Relaxed crystal structures

Ag3GeP7 (P21/m), relaxed in r2SCAN:
{"group": "P2_1/m", "cell": {"a": 6.26, "b": 11.015, "c": 6.412, "beta": 107.21}, "sites": [["Ag", "2e", 0.079, 0.25, 0.3208], ["Ag", "4f", 0.3053, 0.6101, 0.6876], ["Ge", "2e", 0.6939, 0.25, 0.9499], ["P", "2e", 0.2939, 0.25, 0.7308], ["P", "4f", 0.1701, 0.0814, 0.8396], ["P", "4f", 0.1969, 0.5993, 0.2789], ["P", "4f", 0.2811, 0.0834, 0.1962]]}

Ag3PbP7 (P21/m), relaxed in r2SCAN:
{"group": "P2_1/m", "cell": {"a": 6.467, "b": 11.316, "c": 6.661, "beta": 108.72}, "sites": [["Ag", "2e", 0.1142, 0.25, 0.347], ["Ag", "4f", 0.3147, 0.5776, 0.6717], ["Pb", "2e", 0.7015, 0.25, 0.9867], ["P", "2e", 0.266, 0.25, 0.735], ["P", "4f", 0.1616, 0.0834, 0.8433], ["P", "4f", 0.1965, 0.59, 0.2783], ["P", "4f", 0.2754, 0.0873, 0.193]]}

Cu3GeP7 (P21/m), relaxed in r2SCAN:
{"group": "P2_1/m", "cell": {"a": 5.999, "b": 10.492, "c": 6.065, "beta": 107.93}, "sites": [["Cu", "2e", 0.0784, 0.25, 0.3047], ["Cu", "4f", 0.3057, 0.6135, 0.6972], ["Ge", "2e", 0.7054, 0.25, 0.9497], ["P", "2e", 0.2908, 0.25, 0.6994], ["P", "4f", 0.1778, 0.0722, 0.8263], ["P", "4f", 0.2026, 0.594, 0.3041], ["P", "4f", 0.294, 0.0946, 0.2019]]}

Cu3SnP7 (P21/m), relaxed in HSEsol:
{"group": "P2_1/m", "cell": {"a": 6.085, "b": 10.641, "c": 6.164, "beta": 108.41}, "sites": [["Cu", "2e", 0.0969, 0.25, 0.3188], ["Cu", "4f", 0.3128, 0.5976, 0.6889], ["Sn", "2e", 0.7066, 0.25, 0.9656], ["P", "2e", 0.2756, 0.25, 0.7024], ["P", "4f", 0.174, 0.0745, 0.8303], ["P", "4f", 0.2008, 0.5883, 0.3032], ["P", "4f", 0.2908, 0.0954, 0.2006]]}
